Relaxed structures from a DFT study of interstitial Au in Al2O3 (R-3c)

They can include metastable forms and reference structures, such as a clean host or a free molecule. Learned potentials proposed many of the starting structures, and made any amorphous part.

A periodic cell (Al76AuO114, charge -1), relaxed in HSE06:
191
Lattice="4.7596 10.9917 -4.3321 7.1393 -9.6178 -4.3321 -11.8989 -1.374 -4.3321" pbc="T T T"
Al 0.015 -0.005 -11.083
Al 0.018 -2.774 -10.611
Al -2.365 1.396 -10.622
Al 2.383 1.38 -10.581
O -2.895 -2.941 -9.963
O -3.226 0.025 -9.867
O -3.096 -5.411 -9.765
O -0.854 -4.167 -9.766
O -0.664 -1.258 -9.776
O 6.218 0.009 -9.778
O -0.717 1.263 -9.752
O -3.104 2.872 -9.752
O -3.119 5.382 -9.753
O 1.654 -2.858 -9.747
O 4.008 -1.251 -9.744
O 1.467 0.01 -9.742
O 4.019 1.265 -9.739
O 1.654 2.861 -9.743
O -0.925 4.111 -9.748
Al 7.136 -1.376 -9.004
Al -2.294 -1.333 -9.038
Al -4.744 -5.51 -8.903
Al 0.014 -5.515 -8.899
Al 2.377 -1.366 -8.903
Al 0.003 2.749 -8.906
Al -4.743 2.763 -8.909
Al 4.765 2.753 -8.911
Al -2.413 6.85 -8.88
Al -2.355 -4.123 -8.457
Au -4.471 -2.078 -8.536
Al -4.77 -8.257 -8.418
Al 2.368 -4.118 -8.416
Al 0.007 0.021 -8.418
Al 4.77 0.011 -8.417
Al 9.524 -0.003 -8.442
Al -2.377 4.115 -8.421
Al 2.385 4.121 -8.43
Al -4.77 8.242 -8.423
Al -4.792 0.147 -8.032
O 7.885 -2.667 -7.651
O 5.657 -1.475 -7.719
O -3.834 -9.621 -7.578
O -6.417 -8.355 -7.579
O -1.647 -8.355 -7.573
O -4.034 -6.811 -7.57
O 0.733 -6.754 -7.59
O -6.231 -5.51 -7.588
O -1.449 -5.502 -7.588
O 3.302 -5.478 -7.566
O -4.004 -4.361 -7.573
O 0.724 -4.227 -7.572
O 5.486 -4.236 -7.586
O -1.662 -2.616 -7.594
O 3.083 -2.635 -7.579
O 0.912 -1.361 -7.58
O 10.482 -1.393 -7.646
O -6.532 -0.098 -7.559
O -1.686 -0.102 -7.584
O 3.117 -0.111 -7.567
O 7.86 -0.136 -7.638
O 0.744 1.496 -7.59
O 5.487 1.546 -7.637
O 10.277 1.483 -7.622
O -6.204 2.745 -7.57
O -1.433 2.762 -7.575
O 3.299 2.761 -7.581
O 8.054 2.75 -7.596
O -4.03 4.049 -7.584
O 0.735 4.018 -7.583
O 5.494 4.022 -7.571
O -6.395 5.596 -7.592
O -1.669 5.588 -7.572
O 3.106 5.609 -7.586
O -3.854 6.866 -7.576
O 0.919 6.858 -7.556
O -6.4 8.125 -7.587
O -4.039 9.729 -7.579
O -6.565 -2.695 -7.49
O -3.953 1.62 -7.538
O -1.687 8.084 -7.497
Al 4.726 -2.762 -6.752
Al 9.563 -2.789 -6.811
Al -7.151 -6.867 -6.738
Al -2.377 -6.872 -6.745
Al 2.376 -6.856 -6.732
Al -0.03 -2.735 -6.742
Al -7.176 1.398 -6.711
Al 2.389 1.383 -6.738
Al 7.14 1.362 -6.691
Al -4.758 5.504 -6.735
Al -0.014 5.486 -6.74
Al 4.755 5.491 -6.746
Al -2.394 9.632 -6.729
Al -2.302 1.419 -6.643
Al 7.089 -1.438 -6.478
O -4.19 -0.738 -6.541
Al -4.871 -2.729 -6.415
Al 2.367 -9.581 -6.329
Al -4.753 -5.529 -6.269
Al -0.008 -5.487 -6.263
Al 2.355 -1.372 -6.254
Al -9.522 2.735 -6.252
Al 4.781 2.74 -6.257
Al 0.04 2.779 -6.259
Al 2.389 6.858 -6.264
Al 7.13 6.864 -6.266
Al 4.763 -5.492 -6.241
Al -7.246 -1.388 -6.23
Al -2.424 -1.303 -6.214
Al -4.729 2.783 -6.234
Al -2.399 6.873 -6.234
O 6.08 0.058 -5.834
O 6.204 -2.782 -5.462
O 1.655 8.351 -5.453
O 4.025 -9.733 -5.433
O 1.648 -8.108 -5.423
O 6.41 -8.12 -5.404
O -0.919 -6.864 -5.417
O 3.842 -6.855 -5.403
O -3.107 -5.619 -5.406
O 1.639 -5.601 -5.418
O 6.415 -5.607 -5.406
O -5.501 -4.086 -5.352
O -0.749 -4.005 -5.422
O 4.012 -4.018 -5.414
O -8.13 -2.781 -5.394
O -3.331 -2.753 -5.357
O 1.434 -2.748 -5.418
O -10.263 -1.486 -5.404
O -0.741 -1.474 -5.412
O 3.991 -1.518 -5.41
O -7.898 0.122 -5.397
O 1.642 0.118 -5.416
O -10.443 1.371 -5.409
O -5.659 1.36 -5.43
O -0.824 1.446 -5.403
O 3.801 1.399 -5.414
O -7.861 2.625 -5.414
O -3.083 2.698 -5.387
O 1.667 2.655 -5.416
O -5.474 4.237 -5.402
O -0.721 4.245 -5.41
O 4.047 4.226 -5.417
O -3.306 5.513 -5.399
O 1.472 5.483 -5.423
O 6.222 5.491 -5.418
O -0.721 6.736 -5.449
O 4.036 6.743 -5.428
O 6.385 8.34 -5.428
O 3.839 9.612 -5.425
O 6.423 2.606 -5.345
O -5.752 -1.633 -5.17
O -2.841 0.252 -5.203
Al -4.657 -0.093 -4.815
Al 4.744 -8.254 -4.582
Al -2.391 -4.125 -4.572
Al 2.353 -4.126 -4.575
Al -9.529 0.003 -4.554
Al -0.009 0.022 -4.567
Al 4.705 0.01 -4.621
Al 2.396 4.122 -4.577
Al -2.376 4.153 -4.558
Al 4.756 8.237 -4.59
Al 2.377 -6.878 -4.094
Al 4.72 -2.775 -4.089
Al -0.013 -2.742 -4.1
Al -7.109 1.344 -4.07
Al 2.361 1.386 -4.088
Al 0.002 5.478 -4.11
Al 4.785 5.484 -4.104
Al -2.363 1.429 -3.973
Al -4.807 -2.758 -3.932
O 0.903 -4.128 -3.259
O -1.655 -2.859 -3.254
O 3.069 -2.882 -3.254
O 0.718 -1.264 -3.255
O -4.016 -1.245 -3.278
O 3.134 5.361 -3.272
O 3.097 -5.387 -3.249
O -6.236 0.009 -3.212
O -1.412 0.03 -3.186
O 3.244 -0.002 -3.247
O -4.024 1.304 -3.211
O 0.736 1.276 -3.232
O -1.631 2.894 -3.214
O 3.092 2.868 -3.241
O 0.926 4.124 -3.249
Al -2.367 -1.359 -2.413
Al 2.345 -1.394 -2.411
Al 0.016 2.758 -2.389
Al 0 0.009 -1.913

A periodic cell (Al76AuO114, charge +1), relaxed in HSE06:
191
Lattice="4.7596 10.9917 -4.3321 7.1393 -9.6178 -4.3321 -11.8989 -1.374 -4.3321" pbc="T T T"
Al 0.007 0.006 -11.055
Al -0.003 -2.736 -10.582
Al -2.33 1.319 -10.579
Al 2.382 1.365 -10.594
Au -4.745 5.603 -9.888
O -0.931 -4.116 -9.756
O 1.651 -2.856 -9.755
O -3.319 -0.007 -9.752
O 4.03 1.249 -9.751
O -3.26 2.771 -9.778
O -0.835 4.01 -9.769
O -3.11 -5.376 -9.747
O -3.117 -2.858 -9.748
O -0.744 -1.259 -9.741
O 4.035 -1.262 -9.748
O 1.454 0.005 -9.739
O 6.215 0 -9.743
O -0.728 1.244 -9.733
O 1.696 2.849 -9.732
O -2.714 5.298 -9.703
Al -4.753 -5.498 -8.904
Al -0.026 -5.488 -8.911
Al -2.376 -1.392 -8.898
Al 2.379 -1.368 -8.908
Al 7.134 -1.377 -8.906
Al 0.054 2.708 -8.9
Al 4.742 2.711 -8.933
Al -2.352 6.897 -8.905
Al -4.765 2.697 -8.527
Al -4.751 -8.237 -8.421
Al -2.386 -4.123 -8.418
Al 2.372 -4.097 -8.432
Al -4.747 -0.066 -8.398
Al -0.003 -0.022 -8.414
Al 4.752 -0.017 -8.428
Al 9.496 0.006 -8.434
Al 2.381 4.125 -8.424
Al -2.266 4.157 -8.36
Al -4.8 8.323 -8.44
O -3.847 -9.597 -7.555
O -6.435 -8.381 -7.577
O -1.645 -8.35 -7.576
O -4.021 -6.761 -7.581
O 0.716 -6.759 -7.623
O -6.192 -5.498 -7.605
O -1.46 -5.503 -7.587
O 3.317 -5.484 -7.634
O -4.024 -4.242 -7.576
O 0.717 -4.232 -7.604
O 5.49 -4.227 -7.584
O -6.397 -2.632 -7.593
O -1.652 -2.635 -7.593
O 3.108 -2.632 -7.593
O 7.871 -2.633 -7.574
O -3.83 -1.399 -7.578
O 0.922 -1.378 -7.592
O 5.689 -1.372 -7.583
O 10.426 -1.369 -7.587
O -6.404 -0.097 -7.597
O -1.658 -0.117 -7.584
O 3.105 -0.109 -7.592
O 7.864 -0.118 -7.584
O 0.728 1.475 -7.584
O 5.476 1.494 -7.58
O 10.209 1.502 -7.575
O -1.466 2.723 -7.583
O 3.326 2.753 -7.584
O 7.935 2.796 -7.563
O 0.738 3.996 -7.568
O 5.602 4.043 -7.578
O -6.422 5.585 -7.588
O 3.094 5.604 -7.584
O -3.829 6.899 -7.585
O 0.933 6.869 -7.574
O -1.636 8.135 -7.582
O -4.031 9.75 -7.573
O -4.04 1.42 -7.51
O -6.234 2.742 -7.462
O -3.978 3.991 -7.519
O -1.605 5.622 -7.516
O -6.437 8.152 -7.525
Al 2.38 -6.857 -6.931
Al -7.082 -6.834 -6.769
Al 4.731 5.585 -6.778
Al -2.374 -6.871 -6.738
Al -4.759 -2.767 -6.73
Al 0.002 -2.75 -6.746
Al 4.748 -2.747 -6.743
Al 9.516 -2.744 -6.731
Al -7.168 1.349 -6.707
Al -2.361 1.347 -6.71
Al 2.365 1.35 -6.737
Al 7.108 1.292 -6.741
Al -4.754 5.524 -6.749
Al 0.03 5.498 -6.713
Al -2.383 9.607 -6.743
Al 7.132 4.135 -6.518
Al 2.371 -9.641 -6.282
Al -0.004 -5.473 -6.272
Al 4.774 -5.479 -6.276
Al -7.149 -1.389 -6.261
Al -2.374 -1.388 -6.254
Al 2.377 -1.39 -6.255
Al 7.135 -1.403 -6.256
Al 0.005 2.745 -6.251
Al -9.525 2.758 -6.254
Al -2.365 6.872 -6.251
Al 2.371 6.88 -6.261
Al -4.745 -5.515 -6.245
Al 4.671 2.721 -6.24
Al -4.768 2.747 -6.07
O 1.613 -8.148 -5.491
O 3.872 -6.929 -5.529
O 1.681 -5.593 -5.521
O -0.768 -4.001 -5.466
O 4.056 -1.47 -5.469
O 6.425 2.679 -5.457
O 3.992 -9.703 -5.396
O 6.429 -8.126 -5.417
O -0.888 -6.862 -5.4
O -3.097 -5.621 -5.411
O 6.405 -5.612 -5.409
O -5.451 -4.007 -5.407
O 4.023 -4.04 -5.413
O 6.218 -2.756 -5.42
O -8.067 -2.746 -5.422
O -3.297 -2.746 -5.409
O 1.439 -2.747 -5.444
O -5.488 -1.492 -5.424
O -0.736 -1.48 -5.424
O -10.233 -1.342 -5.421
O -7.854 0.115 -5.412
O -3.098 0.099 -5.412
O 1.654 0.108 -5.425
O 6.408 0.116 -5.415
O -10.446 1.41 -5.407
O -5.683 1.354 -5.373
O -0.919 1.369 -5.419
O 3.83 1.358 -5.411
O -7.881 2.631 -5.409
O -3.094 2.629 -5.39
O 1.648 2.621 -5.421
O -0.716 4.229 -5.411
O 3.965 4.206 -5.425
O -5.495 4.251 -5.392
O 6.143 5.098 -5.364
O -3.301 5.505 -5.423
O 1.459 5.504 -5.408
O 4.054 6.738 -5.417
O -0.721 6.762 -5.396
O 1.645 8.36 -5.413
O 6.181 8.749 -5.404
O 3.776 9.662 -5.401
Al 4.81 -8.249 -4.616
Al -2.377 -4.121 -4.582
Al -4.749 -0.031 -4.579
Al 0.006 -0.006 -4.572
Al 4.744 -0.018 -4.569
Al -9.515 0.052 -4.575
Al -2.361 4.14 -4.58
Al 2.345 4.106 -4.57
Al 4.698 8.282 -4.556
Al 2.401 -6.873 -4.491
Al 2.355 -4.078 -4.455
Al -4.744 -2.756 -4.089
Al -0.011 -2.741 -4.119
Al 4.765 -2.743 -4.121
Al -7.143 1.356 -4.085
Al -2.354 1.37 -4.082
Al 2.371 1.364 -4.079
Al 0.002 5.507 -4.081
Al 4.713 5.452 -4.078
O 0.825 -4.169 -3.402
O 3.137 -2.78 -3.396
O 3.129 -5.63 -3.325
O 0.719 -1.237 -3.282
O -6.216 -0.018 -3.251
O 3.312 0.002 -3.255
O -4.03 1.248 -3.288
O 0.721 1.276 -3.264
O -1.638 2.87 -3.259
O 0.918 4.127 -3.25
O -1.653 -2.858 -3.244
O -4.025 -1.265 -3.246
O -1.46 0.009 -3.241
O 3.101 2.854 -3.244
O 3.093 5.38 -3.244
Al 2.387 -1.427 -2.454
Al -2.37 -1.366 -2.41
Al 0.005 2.75 -2.408
Al 0.038 -0.003 -1.922

A periodic cell (Al76AuO114, charge +2, net moment 1 μB), relaxed in HSE06:
191
Lattice="4.7596 10.9917 -4.3321 7.1393 -9.6178 -4.3321 -11.8989 -1.374 -4.3321" pbc="T T T"
Al 0.007 -0.008 -11.07
Al 0 -2.754 -10.595
Al -2.343 1.387 -10.59
Al 2.355 1.434 -10.575
O -3.11 -5.385 -9.761
O -0.917 -4.124 -9.756
O -3.078 -2.869 -9.75
O 1.646 -2.869 -9.758
O -3.251 -0.005 -9.76
O -0.697 1.265 -9.754
O -3.087 2.864 -9.758
O -3.109 5.363 -9.75
O -0.696 -1.256 -9.747
O 4.033 -1.259 -9.748
O 1.523 0.005 -9.749
O 6.219 0.002 -9.743
O 4.031 1.267 -9.746
O 1.646 2.885 -9.738
O -0.918 4.133 -9.739
Al -4.762 -5.499 -8.905
Al 0.003 -5.471 -8.904
Al -2.336 -1.392 -8.901
Al 2.358 -1.422 -8.912
Al 7.199 -1.369 -8.914
Al -4.737 2.761 -8.901
Al 0 2.768 -8.903
Al 4.726 2.801 -8.918
Al -2.367 6.799 -8.926
Al 4.761 0.002 -8.535
Al -4.77 -8.234 -8.423
Al -2.377 -4.132 -8.423
Al 2.373 -4.14 -8.423
Al -4.621 0.049 -8.449
Al 0.009 0.017 -8.426
Al 9.544 0.004 -8.425
Al -2.373 4.115 -8.423
Al 2.365 4.147 -8.427
Al -4.795 8.183 -8.418
O -1.684 8.265 -7.69
O -3.81 -9.629 -7.572
O -6.402 -8.365 -7.579
O -4.028 -6.767 -7.584
O -6.212 -5.531 -7.593
O -1.452 -5.493 -7.587
O 3.296 -5.498 -7.568
O -4.005 -4.256 -7.575
O 0.729 -4.229 -7.578
O 5.483 -4.235 -7.595
O -6.265 -2.888 -7.584
O -1.634 -2.641 -7.596
O 3.092 -2.637 -7.609
O 7.85 -2.624 -7.59
O -3.797 -1.382 -7.593
O 0.946 -1.365 -7.6
O 10.443 -1.38 -7.581
Au -7.286 -1.116 -7.582
O -1.627 -0.105 -7.586
O 7.883 -0.128 -7.608
O 0.731 1.515 -7.617
O 10.263 1.485 -7.575
O -3.922 1.57 -7.614
O 8.075 2.737 -7.595
O -6.186 2.812 -7.565
O -1.433 2.774 -7.575
O 3.31 2.766 -7.613
O -4.012 4.042 -7.579
O 0.732 4.03 -7.571
O 5.489 3.98 -7.589
O -6.413 5.616 -7.586
O -1.65 5.643 -7.569
O 3.108 5.608 -7.579
O 0.922 6.876 -7.564
O -6.407 8.127 -7.568
O -1.666 -8.35 -7.547
O 0.717 -6.742 -7.544
O 5.591 -1.282 -7.472
O 3.227 -0.076 -7.487
O 5.462 1.362 -7.471
O -3.829 6.862 -7.55
O -5.957 0.254 -7.388
Al 2.336 1.437 -6.766
Al -7.131 -6.879 -6.743
Al 2.373 -6.862 -6.731
Al -2.391 -6.839 -6.738
Al -4.738 -2.753 -6.73
Al -0.012 -2.752 -6.744
Al 4.722 -2.814 -6.74
Al 9.537 -2.762 -6.74
Al -2.342 1.394 -6.738
Al 7.219 1.372 -6.744
Al -7.078 1.464 -6.69
Al -4.774 5.488 -6.736
Al 0.006 5.508 -6.733
Al 4.755 5.507 -6.741
Al -2.378 9.623 -6.625
Al -4.763 -5.488 -6.263
Al -0.001 -5.486 -6.257
Al -2.374 -1.365 -6.273
Al -9.527 2.745 -6.262
Al -4.722 2.771 -6.252
Al -0.014 2.777 -6.255
Al 7.145 6.832 -6.267
Al 2.384 6.868 -6.263
Al 2.438 -9.62 -6.248
Al 4.751 -5.518 -6.245
Al 2.301 -1.389 -6.232
Al 7.202 -1.425 -6.234
Al 4.784 2.818 -6.243
Al -2.412 6.825 -6.245
Al 4.777 -0.01 -6.02
O 6.216 -2.784 -5.468
O 3.994 -1.529 -5.485
O 6.48 0.105 -5.473
O 1.558 0.153 -5.53
O 3.815 1.419 -5.492
O 6.454 2.65 -5.453
O 4.046 -9.733 -5.399
O 1.622 -8.183 -5.409
O 6.413 -8.132 -5.404
O 3.824 -6.89 -5.413
O -0.933 -6.849 -5.421
O -3.11 -5.6 -5.413
O 1.645 -5.628 -5.403
O 6.404 -5.615 -5.418
O -5.459 -4.021 -5.365
O -0.735 -4.013 -5.419
O 4.016 -4.029 -5.418
O -8.089 -2.804 -5.357
O 1.437 -2.759 -5.409
O -3.287 -2.742 -5.415
O -10.278 -1.508 -5.377
O -0.739 -1.493 -5.435
O -3.094 0.131 -5.429
O -10.454 1.38 -5.42
O -0.926 1.394 -5.42
O -3.095 2.649 -5.395
O -7.876 2.656 -5.406
O 1.642 2.662 -5.423
O -5.485 4.246 -5.406
O 4.031 4.247 -5.412
O -0.734 4.263 -5.412
O -3.309 5.489 -5.398
O 1.446 5.512 -5.404
O 6.216 5.485 -5.425
O -0.758 6.814 -5.413
O 4.028 6.754 -5.418
O 6.395 8.318 -5.405
O 1.667 8.354 -5.423
O 3.83 9.615 -5.403
O -5.433 -1.47 -5.345
O -7.893 0.156 -5.337
O -5.667 1.476 -5.3
Al -7.137 -1.389 -4.807
Al 4.771 -8.249 -4.568
Al -2.375 -4.126 -4.58
Al 2.367 -4.137 -4.563
Al -9.589 0.019 -4.585
Al -0.039 -0.013 -4.579
Al -4.705 0.063 -4.596
Al -2.381 4.126 -4.559
Al 2.383 4.134 -4.567
Al 4.738 8.231 -4.574
Al 2.391 -6.88 -4.089
Al -0.031 -2.766 -4.094
Al 4.753 -2.771 -4.101
Al -4.686 -2.744 -4.09
Al -7.166 1.447 -4.062
Al -2.374 1.393 -4.088
Al 2.274 1.371 -4.138
Al -0.002 5.489 -4.088
Al 4.771 5.507 -4.093
O -8.668 -1.295 -3.355
O 2.762 -0.207 -3.445
O 0.914 -4.139 -3.256
O -1.672 -2.874 -3.256
O -6.304 -0.079 -3.34
O -1.491 0.01 -3.252
O 0.66 1.275 -3.263
O 0.927 4.117 -3.251
O 3.112 5.373 -3.254
O 3.108 -5.407 -3.248
O 3.096 -2.898 -3.241
O 0.605 -1.308 -3.218
O -4.024 -1.246 -3.218
O -4.049 1.253 -3.228
O 3.132 2.822 -3.248
O -1.664 2.87 -3.238
Al 2.272 -1.464 -2.383
Al -2.361 -1.38 -2.408
Al -0.018 2.753 -2.404
Al -0.017 0 -1.93

A periodic cell (Al76AuO114, charge +3), relaxed in HSE06:
191
Lattice="4.7596 10.9917 -4.3321 7.1393 -9.6178 -4.3321 -11.8989 -1.374 -4.3321" pbc="T T T"
Al 0.008 -0.01 -11.068
Al -0.006 -2.751 -10.598
Al -2.348 1.376 -10.594
Al 2.352 1.427 -10.573
O -3.125 -5.371 -9.756
O 1.639 -2.871 -9.757
O -3.286 -0.008 -9.759
O -3.092 2.853 -9.752
O -3.101 5.362 -9.761
O -0.934 -4.108 -9.745
O -3.111 -2.859 -9.739
O -0.711 -1.262 -9.735
O 4.03 -1.264 -9.743
O 1.518 -0.002 -9.746
O 6.223 -0.002 -9.746
O -0.707 1.248 -9.74
O 4.031 1.26 -9.749
O 1.645 2.869 -9.728
O -0.922 4.099 -9.725
Al -4.765 -5.527 -8.903
Al -0.007 -5.463 -8.904
Al -2.37 -1.384 -8.919
Al 2.348 -1.428 -8.917
Al 7.204 -1.373 -8.919
Al 0.002 2.744 -8.887
Al -4.751 2.812 -8.914
Al 4.726 2.797 -8.917
Al -2.357 6.788 -8.924
Al 4.76 -0.001 -8.547
Al -4.7 0.145 -8.506
Al -4.769 -8.247 -8.424
Al -2.386 -4.138 -8.427
Al 2.367 -4.146 -8.425
Al -0.016 0.003 -8.42
Al 9.548 0.002 -8.427
Al -2.365 4.107 -8.418
Al 2.365 4.138 -8.421
Al -4.791 8.176 -8.421
O -6.373 0.453 -7.8
O -1.675 8.256 -7.675
O -3.804 -9.64 -7.574
O -6.401 -8.388 -7.577
O -1.663 -8.36 -7.551
O -4.016 -6.791 -7.576
O 0.721 -6.755 -7.57
O -6.202 -5.619 -7.608
O -1.455 -5.492 -7.586
O 3.294 -5.51 -7.578
O -4.004 -4.295 -7.565
O 0.715 -4.225 -7.583
O 5.472 -4.24 -7.594
O -1.704 -2.616 -7.577
O 3.082 -2.636 -7.607
O 7.835 -2.618 -7.585
Au -6.728 -1.374 -7.582
O -4.036 -1.373 -7.579
O 0.934 -1.359 -7.584
O 10.44 -1.37 -7.578
O -1.699 -0.126 -7.587
O 7.871 -0.126 -7.605
O -3.998 1.544 -7.594
O 0.724 1.481 -7.588
O 10.262 1.474 -7.571
O 8.084 2.733 -7.619
O -1.446 2.75 -7.569
O 3.311 2.763 -7.609
O -6.199 2.869 -7.556
O -4.008 4.037 -7.584
O 0.728 4.013 -7.566
O 5.485 3.983 -7.599
O -6.415 5.633 -7.588
O -1.648 5.632 -7.562
O 3.112 5.608 -7.578
O -3.823 6.858 -7.551
O -6.404 8.135 -7.57
O 5.578 -1.285 -7.467
O 3.238 -0.075 -7.47
O 5.458 1.359 -7.485
O 0.943 6.874 -7.543
O -6.373 -3.202 -7.364
Al 7.21 1.385 -6.782
Al -7.146 -6.911 -6.739
Al -2.379 -6.852 -6.735
Al 2.368 -6.87 -6.74
Al -4.702 -2.893 -6.653
Al -0.031 -2.754 -6.739
Al 4.713 -2.818 -6.747
Al 9.526 -2.745 -6.744
Al -2.374 1.392 -6.732
Al 2.34 1.444 -6.742
Al -7.176 1.531 -6.7
Al -4.776 5.487 -6.739
Al 0.011 5.497 -6.729
Al 4.76 5.511 -6.745
Al -2.375 9.615 -6.614
Al -0.008 -5.489 -6.263
Al 4.755 -5.539 -6.261
Al -9.561 2.771 -6.267
Al -4.754 2.771 -6.259
Al 2.39 6.868 -6.253
Al 7.143 6.863 -6.276
Al 2.447 -9.623 -6.243
Al -4.756 -5.561 -6.248
Al -2.372 -1.36 -6.239
Al 2.305 -1.411 -6.233
Al 7.176 -1.429 -6.239
Al -0.016 2.767 -6.242
Al 4.78 2.83 -6.236
Al -2.412 6.816 -6.242
Al 4.724 -0.012 -6.076
O 3.993 -1.536 -5.465
O 6.42 0.105 -5.468
O 3.827 1.425 -5.483
O 6.491 2.701 -5.524
O 4.059 -9.738 -5.41
O 1.621 -8.192 -5.418
O 6.428 -8.144 -5.412
O -0.931 -6.858 -5.428
O 3.824 -6.9 -5.425
O -3.102 -5.614 -5.405
O 1.636 -5.64 -5.417
O 6.402 -5.629 -5.425
O 3.995 -4.054 -5.434
O -0.737 -4.006 -5.428
O 1.432 -2.772 -5.419
O 6.199 -2.787 -5.441
O -3.288 -2.743 -5.401
O -10.238 -1.498 -5.393
O -5.474 -1.48 -5.362
O -0.721 -1.477 -5.424
O -3.104 0.117 -5.422
O 1.652 0.126 -5.44
O -7.897 0.16 -5.365
O -10.458 1.391 -5.416
O -5.693 1.41 -5.389
O -0.921 1.378 -5.417
O -3.111 2.631 -5.405
O -7.9 2.674 -5.401
O 1.648 2.656 -5.419
O -5.493 4.243 -5.404
O -0.741 4.256 -5.413
O 4.029 4.259 -5.408
O -3.317 5.483 -5.398
O 1.441 5.514 -5.402
O 6.212 5.515 -5.436
O -0.76 6.812 -5.409
O 4.031 6.767 -5.418
O 6.416 8.345 -5.415
O 1.675 8.36 -5.42
O 3.854 9.617 -5.418
O -5.408 -4.076 -5.305
O -8.064 -2.799 -5.349
Al -7.167 -1.365 -4.752
Al 4.781 -8.252 -4.577
Al 2.336 -4.155 -4.572
Al -2.355 -4.137 -4.566
Al -9.583 0.035 -4.595
Al 0.015 0.012 -4.57
Al -4.716 0.054 -4.589
Al -2.391 4.113 -4.569
Al 2.37 4.143 -4.564
Al 4.757 8.242 -4.583
Al 2.39 -6.885 -4.098
Al 4.721 -2.906 -4.132
Al 0.002 -2.738 -4.087
Al -7.177 1.44 -4.084
Al -2.363 1.376 -4.087
Al 2.404 1.394 -4.111
Al -0.017 5.491 -4.088
Al 4.752 5.534 -4.095
Al -4.685 -2.762 -4.046
O -8.65 -1.302 -3.362
O -6.311 -0.091 -3.359
O 3.101 -5.406 -3.256
O 0.91 -4.132 -3.264
O -1.644 -2.858 -3.257
O 3.083 -2.888 -3.265
O -1.448 0.002 -3.254
O 3.206 0.002 -3.251
O 0.744 1.265 -3.255
O 3.095 5.402 -3.253
O 0.746 -1.26 -3.249
O -4.022 -1.249 -3.225
O -4.056 1.243 -3.243
O -1.656 2.853 -3.248
O 3.083 2.891 -3.239
O 0.903 4.134 -3.249
Al -2.342 -1.375 -2.407
Al 2.406 -1.388 -2.388
Al -0.002 2.741 -2.413
Al 0.024 -0.005 -1.93
